Relaxed structures from a DFT study of the reaction In-O + H2O → In-OH + H-O of one molecule with one In-O bond in amorphous InGaZnO4

They can include metastable forms, forms that only their symmetry keeps from distorting, and reference structures, such as a clean host or a free molecule. Many lattices were held, and may come from another functional. Learned potentials proposed many of the starting structures, and made any amorphous part.

A cell of the film with the gas or its products, at a minimum along the reaction's path (15 Ga, 2 H, 15 In, 61 O and 15 Zn atoms), relaxed in r2SCAN+rVV10:
108
Lattice="10.9419 -0.1545 -0.3054 -0.1543 10.8275 0.1585 -0.3011 0.157 10.7519" pbc="T T T"
Zn 6.93 0.86 -0.078
O 7.393 9.808 0.046
In 5.409 5.435 0.214
O 1.661 9.264 0.486
O 0.288 3.534 0.612
O 7.507 5.117 0.552
Zn 5.569 8.609 0.638
In 10.161 1.297 0.943
O 1.627 6.063 0.943
O 8.93 7.467 1.022
Ga 2.863 10.759 1.001
O 2.894 1.893 1.245
O 4.297 7.055 1.186
O 4.576 10.224 1.275
O 6.261 1.825 1.438
Ga 4.637 2.749 1.503
O 9.946 10.129 1.525
Ga 8.371 9.197 1.572
O 9.112 3.027 1.679
O 4.767 4.521 2.206
In 0.514 8.894 2.394
O 6.711 8.927 2.438
In 0.088 4.104 2.634
In 3.036 6.015 2.593
Ga 8.869 6.607 2.721
In 5.785 0.009 2.786
Zn 7.717 2.451 2.792
O 2.039 10.472 2.783
O 0.229 2.002 3.172
In 2.312 1.666 3.261
O 1.944 7.664 3.312
O 9.722 8.194 3.321
O 7.675 0.564 3.44
O 4.447 1.661 3.381
O 2.08 4.243 3.413
O 10.072 5.409 3.36
O 7.164 6.356 3.35
Ga 5.823 5.027 3.67
Ga 6.185 7.919 3.923
O 4.75 6.627 4.046
O 6.847 3.566 4.073
Zn 2.841 9.163 4.14
O 4.76 9.411 4.431
In 10.738 1.757 4.987
Zn 10.353 8.846 5.045
In 5.483 2.327 5.053
O 4.503 4.222 5.137
Ga 8.171 0.379 5.279
O 2.049 1.882 5.307
O 8.748 2.23 5.326
Zn 10.27 5.645 5.298
O 9.752 10.613 5.26
In 2.377 4.021 5.542
O 7.007 8.273 5.553
O 1.471 9.467 5.56
O 6.284 0.479 5.75
Zn 4.151 6.651 5.836
O 0.248 4.062 5.9
O 8.39 5.386 6.037
O 10.561 7.311 6.285
Ga 5.033 9.717 6.315
Ga 8.257 3.598 6.431
O 2.435 5.946 6.473
Ga 7.425 6.848 6.629
In 1.872 0.301 6.753
O 6.499 3.022 6.912
O 3.848 8.225 6.91
O 3.952 0.153 6.992
Zn 5.041 4.437 7.052
In 1.678 7.906 7.087
O 5.727 6.239 7.226
O 8.322 0.278 7.441
O 0.316 1.577 7.419
Zn 6.611 1.133 7.642
O 3.454 3.491 7.556
Zn 0.166 3.544 7.781
O 9.224 3.341 8.027
O 5.916 9.297 7.953
H 6.647 3.629 8.264
O 8.12 7.308 8.311
Zn 10.114 7.308 8.302
Zn 9.615 1.373 8.421
Zn 2.654 5.179 8.357
O 1.436 9.646 8.371
Ga 4.962 7.699 8.533
H 6.683 5.173 8.561
In 7.814 9.433 8.849
O 6.647 4.304 9.018
O 1.032 6.858 9.027
Ga 3.943 10.614 8.984
O 5.433 1.126 9.117
Zn 3.975 2.509 9.138
O 1.284 4.115 9.216
O 3.834 6.325 9.287
O 9.819 9.035 9.261
O 2.812 0.842 9.732
O 3.953 8.949 9.701
O 9.531 5.657 9.841
Ga 0.381 10.186 9.791
O 8.375 1.755 10.109
O 6.163 7.399 10.076
O 0.089 1.086 10.207
In 8.479 3.833 10.348
Ga 7.935 6.704 10.306
Zn 1.465 2.546 10.415
Ga 0.397 5.352 10.367
In 2.439 7.649 10.495
O 4.211 3.716 10.565

A cell of the film with the gas or its products, at a minimum along the reaction's path (15 Ga, 2 H, 15 In, 61 O and 15 Zn atoms), relaxed in r2SCAN+rVV10:
108
Lattice="10.9419 -0.1545 -0.3054 -0.1543 10.8275 0.1585 -0.3011 0.157 10.7519" pbc="T T T"
Zn 6.954 0.876 -0.135
O 7.395 9.809 0.047
O 7.44 5.007 0.144
In 5.317 5.546 0.268
O 1.664 9.29 0.468
O 0.283 3.627 0.565
Zn 5.571 8.666 0.617
O 1.618 6.108 0.942
In 10.149 1.254 0.975
O 8.851 7.381 1.017
Ga 2.885 10.777 0.958
O 2.926 1.934 1.181
O 4.251 7.138 1.223
O 4.596 10.266 1.264
O 6.297 1.821 1.395
Ga 4.685 2.748 1.479
O 9.943 10.081 1.479
O 9.136 3.072 1.602
Ga 8.368 9.145 1.556
O 4.742 4.545 2.148
In 0.525 8.923 2.377
O 6.715 8.94 2.441
In 0.088 4.138 2.61
In 2.994 6.064 2.616
Zn 7.745 2.482 2.711
O 2.05 10.515 2.742
In 5.833 0.032 2.77
Ga 8.858 6.617 2.767
O 0.243 2.024 3.13
In 2.333 1.706 3.216
O 4.464 1.705 3.326
O 7.117 6.357 3.301
O 1.903 7.702 3.329
O 9.691 8.217 3.303
O 7.738 0.608 3.385
O 2.084 4.255 3.405
O 10.058 5.406 3.383
Ga 5.765 5.031 3.678
O 6.827 3.576 3.937
Ga 6.122 7.919 3.892
O 4.691 6.638 4.026
Zn 2.855 9.199 4.114
O 4.762 9.428 4.368
In 5.509 2.356 5.003
Zn 10.374 8.878 5.02
Ga 8.196 0.453 5.24
O 4.567 4.288 5.18
O 9.772 10.648 5.236
In -0.158 1.936 5.281
O 2.074 1.888 5.273
O 8.809 2.292 5.301
Zn 10.296 5.639 5.325
In 2.457 4.018 5.547
O 1.482 9.489 5.521
O 6.858 8.23 5.585
O 6.319 0.448 5.68
O 0.308 4.071 5.904
Zn 4.233 6.524 5.888
O 8.406 5.401 6.071
O 10.584 7.339 6.254
Ga 5.12 9.664 6.265
Ga 8.272 3.606 6.469
O 2.435 5.946 6.471
In 1.921 0.297 6.728
O 6.55 2.963 6.723
Ga 7.38 6.821 6.67
O 3.992 0.127 6.931
O 3.891 8.197 6.876
In 1.721 7.911 7.031
Zn 5.289 4.318 7.349
O 5.706 6.228 7.282
O 8.324 0.329 7.411
O 0.365 1.578 7.422
O 3.514 3.491 7.543
Zn 6.612 1.221 7.604
Zn 0.231 3.541 7.772
O 9.278 3.338 8.047
O 5.889 9.344 7.997
Zn 2.712 5.173 8.31
O 8.12 7.393 8.301
Zn 10.132 7.41 8.253
O 1.414 9.629 8.316
Zn 9.667 1.335 8.399
Ga 4.964 7.687 8.531
In 7.814 9.509 8.839
Ga 4.05 10.57 8.91
O 1.024 6.898 9.015
O 5.434 1.137 9.087
Zn 3.78 2.405 9.105
O 6.373 3.825 9.05
O 1.332 4.148 9.209
O 9.828 9.117 9.238
O 3.804 6.329 9.322
H 6.656 4.613 9.638
O 2.827 0.754 9.667
H 5.633 3.518 9.698
O 3.941 8.939 9.687
O 9.549 5.699 9.764
Ga 0.427 10.229 9.758
O 8.451 1.682 10.102
O 6.134 7.428 10.105
O 0.14 1.116 10.238
In 8.679 3.768 10.216
Ga 7.928 6.721 10.195
Ga 0.424 5.444 10.305
Zn 1.411 2.623 10.462
O 4.357 3.659 10.489
In 2.418 7.694 10.481

A cell of the film with the gas or its products, at a minimum along the reaction's path (15 Ga, 2 H, 15 In, 61 O and 15 Zn atoms), relaxed in r2SCAN+rVV10:
108
Lattice="10.9419 -0.1545 -0.3054 -0.1543 10.8275 0.1585 -0.3011 0.157 10.7519" pbc="T T T"
Zn 6.937 0.723 -0.038
O 7.316 9.608 0.08
In 5.437 5.296 0.203
O 1.694 9.234 0.464
O 0.378 3.512 0.647
Zn 5.54 8.66 0.742
O 7.661 5.258 0.804
In 10.196 1.287 0.925
O 1.703 6.058 0.88
O 8.986 7.465 0.931
Ga 2.848 10.745 1.033
O 4.424 7.018 1.098
O 2.885 1.857 1.286
O 6.262 1.779 1.439
O 9.959 10.112 1.378
O 4.55 10.227 1.37
Ga 4.626 2.69 1.551
O 9.11 3.004 1.632
Ga 8.466 9.099 1.77
O 4.771 4.493 2.2
Ga 8.563 6.157 2.289
In 0.485 8.848 2.356
In 3.075 6.027 2.549
O 6.716 8.907 2.481
In 0.119 4.096 2.638
Zn 7.731 2.416 2.782
O 1.994 10.451 2.782
In 5.808 0.015 2.859
O 0.216 2.005 3.195
O 9.974 5.423 3.204
O 9.648 8.26 3.199
In 2.297 1.623 3.29
O 1.964 7.659 3.259
O 4.444 1.67 3.426
O 2.099 4.281 3.417
O 7.13 6.294 3.42
O 7.723 0.542 3.464
Ga 5.77 4.999 3.713
O 6.812 3.52 4.028
O 4.716 6.662 4.001
Ga 6.217 7.891 3.953
Zn 2.844 9.157 4.111
O 4.759 9.422 4.451
Zn 10.279 8.877 4.915
In 10.717 1.802 5.003
In 5.469 2.363 5.117
Zn 10.15 5.672 5.145
O 4.541 4.292 5.188
Ga 8.179 0.405 5.326
O 2.057 1.915 5.321
O 9.768 10.646 5.308
O 8.726 2.263 5.393
In 2.389 4.044 5.535
O 7.075 8.285 5.544
O 1.456 9.496 5.513
O 6.284 0.506 5.767
Zn 4.139 6.64 5.795
O 0.227 4.109 5.86
O 8.38 5.369 6.067
O 10.541 7.333 6.155
Ga 5.036 9.76 6.313
O 2.425 5.963 6.448
Ga 8.224 3.604 6.545
Ga 7.447 6.858 6.634
In 1.862 0.3 6.725
O 3.802 8.262 6.852
O 3.952 0.176 7.006
O 6.471 3.041 6.98
In 1.646 7.915 6.99
O 5.701 6.322 7.149
Zn 5.136 4.49 7.181
O 0.336 1.604 7.417
O 8.308 0.294 7.451
O 3.512 3.517 7.564
Zn 6.617 1.176 7.684
Zn 0.142 3.582 7.75
O 5.936 9.251 7.922
O 9.23 3.307 8.095
Zn 10.19 7.437 8.165
Zn 2.626 5.185 8.314
O 8.23 7.349 8.288
Zn 9.655 1.339 8.425
Ga 4.853 7.732 8.41
O 1.523 9.636 8.364
H 6.49 3.654 8.681
In 7.829 9.465 8.873
O 1.009 6.864 8.977
Ga 3.922 10.603 8.99
Zn 3.995 2.49 9.128
H 6.335 6.232 9.058
O 5.433 1.086 9.155
O 1.287 4.103 9.184
O 3.815 6.332 9.233
O 9.871 9.124 9.15
O 6.614 4.376 9.324
O 6.247 6.959 9.731
O 4.052 8.938 9.732
O 2.815 0.813 9.763
Ga 0.452 10.217 9.777
O 9.553 5.521 9.853
O 8.364 1.64 10.121
O 0.138 1.109 10.191
Ga 8.133 6.673 10.205
In 8.41 3.753 10.321
Zn 1.516 2.56 10.424
Ga 0.423 5.316 10.357
In 2.469 7.638 10.437
O 4.111 3.662 10.606

A cell of the film after the reaction (15 Ga, 2 H, 15 In, 61 O and 15 Zn atoms), relaxed in r2SCAN+rVV10:
108
Lattice="10.9419 -0.1545 -0.3054 -0.1543 10.8275 0.1585 -0.3011 0.157 10.7519" pbc="T T T"
Zn 6.877 0.703 -0.113
In 5.409 5.314 0.117
O 1.662 9.24 0.456
O 7.474 5.154 0.582
O 0.441 3.423 0.689
In 10.157 1.326 0.878
O 1.59 6.045 0.898
Zn 5.251 8.549 0.916
O 8.983 7.447 0.989
Ga 2.818 10.753 1.026
O 4.248 6.931 1.111
O 2.895 1.855 1.256
O 6.256 1.768 1.382
O 9.926 10.139 1.448
O 4.531 10.254 1.356
Ga 4.633 2.701 1.511
O 9.09 3.061 1.543
Ga 8.374 9.173 1.539
O 4.738 4.491 2.171
In 0.485 8.897 2.358
O 6.686 8.916 2.383
In 0.049 4.078 2.64
In 2.994 5.962 2.571
Zn 7.73 2.453 2.702
Ga 8.862 6.593 2.703
In 5.803 0.046 2.845
O 1.985 10.471 2.786
In 2.272 1.691 3.244
O 0.168 1.991 3.182
O 1.937 7.66 3.238
O 7.163 6.352 3.34
O 9.677 8.217 3.271
O 7.737 0.561 3.373
O 4.435 1.679 3.39
O 2.066 4.209 3.43
O 10.075 5.414 3.352
Ga 5.795 5.031 3.636
O 6.817 3.548 3.95
Ga 6.201 7.916 3.923
O 4.731 6.658 3.974
Zn 2.841 9.135 4.097
O 4.768 9.391 4.399
In 10.728 1.776 4.992
In 5.474 2.395 5.05
Zn 10.302 8.846 5.01
Ga 8.167 0.417 5.237
O 4.565 4.329 5.2
O 2.057 1.883 5.29
O 8.743 2.265 5.31
Zn 10.259 5.598 5.3
O 9.75 10.621 5.264
O 7.12 8.27 5.5
O 1.451 9.446 5.508
In 2.44 4.006 5.566
O 6.275 0.459 5.665
Zn 4.198 6.534 5.816
O 0.282 4.053 5.908
O 8.393 5.342 6.06
O 10.55 7.304 6.227
Ga 5.029 9.725 6.284
Ga 8.206 3.563 6.497
O 2.431 5.941 6.453
Ga 7.44 6.831 6.599
In 1.865 0.277 6.676
O 6.478 2.94 6.842
O 3.845 8.217 6.846
O 3.948 0.142 6.967
In 1.685 7.889 7.013
O 5.722 6.314 7.157
O 8.303 0.334 7.373
O 0.33 1.556 7.407
Zn 5.225 4.376 7.35
Zn 6.559 1.138 7.619
O 3.49 3.495 7.557
Zn 0.156 3.528 7.775
O 5.963 9.244 7.883
O 9.21 3.309 8.062
Zn 10.157 7.255 8.242
Zn 2.64 5.174 8.329
O 8.164 7.253 8.317
Zn 9.618 1.351 8.406
Ga 4.941 7.7 8.437
O 1.574 9.647 8.355
H 6.827 5.301 8.601
In 7.92 9.435 8.658
O 1.06 6.835 8.936
O 6.449 4.504 9.011
Ga 3.828 10.548 8.954
O 5.383 1.013 9.099
Zn 4.011 2.449 9.094
O 9.905 9.043 9.096
O 1.28 4.095 9.203
O 3.892 6.303 9.242
O 3.993 8.908 9.729
Ga 0.448 10.203 9.731
O 2.773 0.808 9.753
O 9.511 5.509 9.855
O 8.304 1.666 10.076
O 6.244 7.509 10.074
O 0.081 1.074 10.158
In 8.201 3.755 10.198
Ga 8.024 6.638 10.3
H 6.502 8.477 10.305
Zn 1.525 2.503 10.377
Ga 0.357 5.207 10.423
In 2.396 7.597 10.42
O 4.152 3.631 10.553
O 7.129 9.816 10.667

A cell of the film with the gas or its products, at a minimum along the reaction's path (15 Ga, 2 H, 15 In, 61 O and 15 Zn atoms), relaxed in r2SCAN+rVV10:
108
Lattice="10.9419 -0.1545 -0.3054 -0.1543 10.8275 0.1585 -0.3011 0.157 10.7519" pbc="T T T"
Zn 7.019 0.835 -0.087
O 7.404 9.765 0.019
In 5.439 5.431 0.149
O 1.727 9.263 0.467
O 0.356 3.505 0.554
Zn 5.609 8.611 0.629
In 10.201 1.243 0.927
O 1.732 5.964 0.951
O 8.81 7.265 0.979
Ga 2.938 10.757 0.99
O 2.993 1.91 1.233
O 4.379 7.039 1.169
O 4.616 10.181 1.343
O 6.338 1.781 1.42
Ga 4.741 2.73 1.48
O 9.132 3.012 1.534
Ga 8.377 9.053 1.463
O 9.895 10.081 1.53
O 4.896 4.501 2.171
In 0.557 9 2.332
In 0.141 4.111 2.55
In 3.188 5.969 2.539
O 6.785 8.929 2.459
Zn 7.807 2.467 2.748
Ga 8.927 6.544 2.73
In 5.878 0.014 2.803
O 2.061 10.537 2.758
O 2.123 7.792 3.042
O 0.292 2.032 3.125
In 2.396 1.721 3.243
O 7.174 6.321 3.26
O 9.886 8.071 3.27
O 4.533 1.692 3.399
O 9.892 5.155 3.355
O 7.728 0.628 3.492
O 2.13 4.32 3.493
Ga 5.881 4.989 3.715
Ga 6.23 7.885 3.908
H 1.442 7.212 4.014
O 6.945 3.543 4.053
O 4.778 6.598 4.054
Zn 2.939 9.241 4.081
O 4.842 9.402 4.423
H 1.426 5.698 4.468
O 1.118 6.563 4.811
Zn 10.361 8.806 5.049
In 5.619 2.32 5.094
O 4.662 4.222 5.213
O 9.841 10.615 5.191
Ga 8.255 0.386 5.31
O 2.11 1.828 5.291
In -0.132 1.938 5.264
Zn 10.31 5.647 5.294
O 8.839 2.228 5.406
O 7.091 8.19 5.524
O 1.531 9.358 5.477
In 2.558 3.911 5.67
O 6.347 0.461 5.79
O 0.377 4.028 5.91
Zn 4.279 6.543 5.896
O 8.468 5.36 6.066
Ga 5.073 9.694 6.312
O 10.511 7.379 6.396
Ga 8.331 3.592 6.512
In 1.892 0.175 6.675
O 2.663 5.779 6.685
Ga 7.491 6.81 6.663
O 3.891 8.18 6.884
O 3.973 0.111 6.963
O 6.625 3.014 7.011
In 1.714 7.728 6.996
Zn 5.297 4.381 7.253
O 5.798 6.226 7.273
O 8.407 0.229 7.397
O 0.407 1.517 7.409
O 3.671 3.36 7.577
Zn 6.726 1.161 7.678
Zn 0.299 3.494 7.761
O 5.961 9.256 7.933
O 9.364 3.301 8.063
O 8.19 7.341 8.314
O 1.467 9.556 8.318
Zn 9.745 1.269 8.373
Zn 10.201 7.389 8.361
Zn 2.883 4.996 8.468
Ga 5.015 7.67 8.53
In 7.851 9.429 8.84
Ga 3.992 10.553 8.936
O 5.514 1.012 9.119
O 1.079 6.842 9.064
Zn 4.093 2.386 9.169
O 1.394 4.058 9.206
O 3.88 6.323 9.315
O 9.857 9.082 9.345
O 2.884 0.782 9.734
O 3.996 8.921 9.702
Ga 0.48 10.173 9.748
O 9.639 5.644 9.837
O 8.472 1.616 10.025
In 8.714 3.706 10.146
Ga 7.932 6.582 10.105
O 6.198 7.411 10.107
O 0.193 1.053 10.234
O 7.064 4.935 10.334
Ga 0.503 5.353 10.305
Zn 1.544 2.516 10.414
O 4.288 3.683 10.524
In 2.484 7.637 10.497

A cell of the film with the gas or its products, at a minimum along the reaction's path (15 Ga, 2 H, 15 In, 61 O and 15 Zn atoms), relaxed in r2SCAN+rVV10:
108
Lattice="10.9419 -0.1545 -0.3054 -0.1543 10.8275 0.1585 -0.3011 0.157 10.7519" pbc="T T T"
Zn 7.017 0.847 -0.093
O 7.398 9.768 0.006
In 5.425 5.414 0.135
O 1.726 9.271 0.485
O 0.355 3.533 0.583
Zn 5.597 8.596 0.649
In 10.182 1.221 0.961
O 1.696 5.992 1
O 8.8 7.256 0.985
Ga 2.939 10.766 0.995
O 3.006 1.894 1.215
O 4.371 7.003 1.187
O 4.613 10.173 1.346
O 6.343 1.78 1.424
Ga 8.365 9.047 1.44
Ga 4.745 2.725 1.477
O 9.129 2.995 1.531
O 9.898 10.044 1.533
O 4.915 4.495 2.167
In 0.577 8.987 2.362
O 6.786 8.928 2.456
In 0.164 4.105 2.608
In 3.155 5.925 2.581
Ga 8.922 6.534 2.734
In 5.883 0.02 2.8
Zn 7.81 2.482 2.762
O 2.06 10.549 2.773
O 0.259 1.999 3.141
O 2.17 7.808 3.059
In 2.392 1.754 3.225
O 9.788 5.077 3.342
O 7.171 6.339 3.287
O 9.942 8.011 3.3
O 4.54 1.677 3.4
O 2.227 4.079 3.367
O 7.739 0.628 3.489
Ga 5.883 4.993 3.71
Ga 6.212 7.894 3.911
H 1.444 7.083 3.969
O 6.944 3.551 4.074
O 4.765 6.592 4.056
Zn 2.941 9.262 4.1
O 4.85 9.404 4.433
O 1.103 6.304 4.586
In 5.608 2.32 5.09
Zn 10.418 8.779 5.066
O 4.641 4.227 5.211
Zn 10.332 5.609 5.237
O 9.834 10.576 5.209
Ga 8.257 0.379 5.308
O 2.11 1.813 5.287
In -0.133 1.899 5.274
H 1.745 6.211 5.339
O 8.842 2.22 5.414
O 1.561 9.371 5.53
In 2.529 3.918 5.575
O 7.041 8.192 5.55
O 6.358 0.466 5.792
O 0.385 3.994 5.91
Zn 4.308 6.578 5.905
O 8.49 5.367 6.071
Ga 5.107 9.698 6.321
O 10.613 7.32 6.385
Ga 8.325 3.594 6.507
O 2.581 5.874 6.562
In 1.93 0.23 6.703
Ga 7.479 6.795 6.658
O 3.913 8.192 6.916
O 4.001 0.115 6.98
O 6.611 3.024 7.002
In 1.755 7.873 7.159
Zn 5.267 4.373 7.25
O 5.787 6.216 7.277
O 8.407 0.237 7.404
O 0.399 1.516 7.429
O 3.597 3.43 7.561
Zn 6.732 1.174 7.683
Zn 0.293 3.49 7.767
O 5.963 9.275 7.966
O 9.351 3.304 8.066
O 8.174 7.339 8.306
Zn 10.185 7.327 8.345
Zn 9.74 1.279 8.387
Zn 2.797 5.075 8.395
O 1.484 9.632 8.362
Ga 5.021 7.679 8.553
In 7.868 9.434 8.835
Ga 4.018 10.565 8.961
O 5.509 1.059 9.118
Zn 4.046 2.414 9.138
O 1.11 6.87 9.097
O 1.374 4.088 9.215
O 3.862 6.323 9.291
O 9.87 9.051 9.319
O 2.89 0.794 9.726
O 3.988 8.922 9.716
O 9.644 5.662 9.804
Ga 0.458 10.182 9.788
O 8.479 1.608 10.03
Ga 7.926 6.577 10.105
O 6.188 7.399 10.121
In 8.727 3.703 10.162
O 0.188 1.063 10.267
O 7.07 4.93 10.334
Ga 0.497 5.359 10.348
Zn 1.532 2.54 10.435
O 4.287 3.675 10.52
In 2.492 7.642 10.56

A cell of the film with the gas or its products, at a minimum along the reaction's path (15 Ga, 2 H, 15 In, 61 O and 15 Zn atoms), relaxed in r2SCAN+rVV10:
108
Lattice="10.9419 -0.1545 -0.3054 -0.1543 10.8275 0.1585 -0.3011 0.157 10.7519" pbc="T T T"
Zn 6.935 0.86 -0.044
O 7.427 9.805 0.028
In 5.46 5.477 0.179
O 0.196 3.566 0.516
O 1.731 9.307 0.477
Zn 5.663 8.686 0.579
In 10.066 1.195 0.947
O 1.822 6.066 0.935
O 8.839 7.257 0.98
Ga 2.942 10.778 0.987
O 2.968 1.852 1.197
O 4.465 7.152 1.152
O 4.641 10.231 1.293
O 9.934 10.016 1.429
O 6.26 1.839 1.454
Ga 8.388 9.04 1.476
Ga 4.644 2.79 1.555
O 9.005 3.043 1.579
O 4.859 4.589 2.223
O 6.79 8.945 2.449
In 0.58 8.987 2.381
In 3.26 6.218 2.542
In -0.061 3.973 2.563
Ga 9.003 6.573 2.747
In 5.827 0.033 2.819
Zn 7.697 2.455 2.807
O 2.038 3.759 2.783
O 2.089 10.518 2.783
In 2.299 1.675 3.239
O 0.109 1.877 3.158
O 2.044 7.817 3.195
O 7.267 6.293 3.252
O 9.827 8.155 3.285
O 4.469 1.714 3.412
O 10.22 5.371 3.385
O 7.717 0.597 3.473
H 2.14 4.427 3.515
Ga 5.894 5.036 3.736
Ga 6.351 7.905 3.918
O 6.874 3.556 4.132
O 4.922 6.667 4.106
Zn 2.915 9.235 4.162
H 1.623 6.251 4.332
O 2.336 5.583 4.354
O 4.839 9.438 4.436
In 10.76 1.762 5.002
In 5.48 2.356 5.141
Zn 10.367 8.824 5.052
Ga 8.203 0.39 5.313
O 2.061 1.933 5.305
O 4.556 4.252 5.27
O 9.792 10.603 5.287
O 8.792 2.244 5.385
Zn 10.308 5.589 5.368
O 7.265 8.238 5.482
O 1.506 9.439 5.553
O 6.313 0.521 5.785
In 2.493 3.99 5.885
Zn 4.139 6.548 5.853
O 0.331 4.045 5.952
O 8.442 5.359 6.056
O 10.653 7.286 6.275
Ga 5.042 9.757 6.304
Ga 8.253 3.591 6.496
Ga 7.476 6.834 6.632
In 1.879 0.276 6.707
O 2.545 5.908 6.849
O 3.894 8.231 6.855
O 3.962 0.188 6.951
O 6.555 3.049 7.032
In 1.76 7.878 7.142
O 5.774 6.283 7.226
Zn 5.265 4.448 7.29
O 8.353 0.286 7.42
O 0.371 1.573 7.441
Zn 6.678 1.201 7.699
O 3.638 3.448 7.686
Zn 0.226 3.535 7.835
O 5.988 9.268 7.867
O 9.286 3.311 8.055
O 8.209 7.36 8.263
Zn 10.192 7.371 8.305
Zn 9.694 1.287 8.402
O 1.508 9.657 8.367
Ga 5.042 7.704 8.491
Zn 2.841 5.072 8.603
In 7.841 9.45 8.83
Ga 3.933 10.614 8.93
O 5.468 1.052 9.139
O 1.067 6.937 9.107
O 9.869 9.114 9.225
Zn 4.042 2.43 9.271
O 1.339 4.114 9.264
O 3.925 6.383 9.341
O 2.832 0.822 9.705
O 4.023 8.968 9.654
O 9.638 5.702 9.782
Ga 0.457 10.222 9.786
O 8.396 1.655 10.063
In 8.701 3.739 10.136
Ga 7.949 6.618 10.084
O 6.244 7.471 10.062
O 0.122 1.098 10.251
O 7.061 4.978 10.312
Ga 0.491 5.435 10.38
Zn 1.452 2.575 10.501
In 2.52 7.718 10.489
O 4.232 3.758 10.595

A cell of the film after the reaction (15 Ga, 2 H, 15 In, 61 O and 15 Zn atoms), relaxed in r2SCAN+rVV10:
108
Lattice="10.9419 -0.1545 -0.3054 -0.1543 10.8275 0.1585 -0.3011 0.157 10.7519" pbc="T T T"
Zn 6.973 0.851 -0.019
In 5.441 5.437 0.052
O 7.406 9.787 0.087
O 1.734 9.263 0.474
Zn 5.63 8.574 0.647
O 0.355 3.56 0.677
Ga 2.98 10.719 0.921
In 10.181 1.282 1.021
O 1.628 6.124 0.99
O 8.719 7.242 1.013
O 3.009 1.75 1.175
O 4.333 6.985 1.161
O 4.632 10.107 1.317
O 6.17 1.787 1.448
Ga 4.672 2.917 1.473
Ga 8.415 9.093 1.531
O 9.97 10.081 1.473
O 9.046 3.121 1.606
O 5.781 4.496 1.91
In 0.613 8.95 2.366
O 6.794 8.9 2.49
In -0.008 4.156 2.635
In 3.085 6.112 2.589
Zn 7.606 2.552 2.727
O 3.395 3.76 2.711
In 5.845 0.002 2.793
Ga 8.949 6.653 2.787
O 2.086 10.467 2.769
In 2.44 1.63 3.226
O 0.323 2.113 3.165
O 7.764 0.644 3.341
O 9.836 8.213 3.261
O 1.987 7.726 3.363
O 9.981 5.354 3.493
O 4.5 1.403 3.639
H 3.856 3.875 3.586
Ga 6.084 5.047 3.629
O 7.335 6.433 3.609
O 1.662 5.04 3.869
O 4.827 6.507 4.005
Ga 6.184 7.931 3.963
H 1.197 5.841 4.186
Zn 2.909 9.239 4.163
O 6.889 3.528 4.252
O 4.831 9.35 4.402
Zn 10.47 8.882 5.02
Ga 8.239 0.435 5.162
In 5.459 2.287 5.214
O 4.43 4.155 5.169
O 9.805 10.636 5.173
In -0.127 1.923 5.327
O 2.07 1.92 5.282
O 8.837 2.236 5.407
Zn 10.239 5.608 5.446
O 1.545 9.518 5.574
O 6.874 8.284 5.68
O 6.441 0.436 5.764
In 2.399 3.989 5.757
Zn 4.229 6.53 5.84
O 0.266 4.059 6.032
O 8.416 5.366 6.182
O 10.627 7.342 6.262
Ga 5.218 9.651 6.279
Ga 8.214 3.569 6.495
O 2.48 5.962 6.547
Ga 7.407 6.819 6.684
In 2.009 0.322 6.806
O 4.086 0.155 6.925
O 3.95 8.205 6.855
O 6.509 3.007 7.025
In 1.77 7.921 7.064
Zn 5.212 4.39 7.349
O 5.722 6.219 7.251
O 0.413 1.555 7.448
O 8.437 0.238 7.498
O 3.532 3.492 7.649
Zn 6.778 1.163 7.695
Zn 0.172 3.495 7.875
O 9.228 3.257 8.082
O 5.911 9.384 8.062
O 8.196 7.389 8.282
Zn 10.207 7.424 8.285
O 1.385 9.613 8.325
Zn 2.659 5.161 8.414
Zn 9.736 1.27 8.459
Ga 4.98 7.706 8.519
In 7.86 9.457 8.915
Ga 4.18 10.565 8.911
O 1.058 6.852 9.041
O 5.542 1.151 9.141
Zn 3.979 2.415 9.212
O 1.293 4.112 9.271
O 3.836 6.352 9.253
O 9.87 9.046 9.373
O 2.928 0.725 9.615
O 3.96 8.929 9.683
Ga 0.45 10.206 9.801
O 9.592 5.637 9.873
O 6.991 4.942 9.97
Ga 7.914 6.589 10.065
O 6.183 7.436 10.084
O 8.46 1.632 10.169
In 8.626 3.716 10.161
O 0.19 1.106 10.261
Ga 0.445 5.399 10.394
Zn 1.531 2.592 10.52
O 4.042 3.787 10.536
In 2.469 7.656 10.48
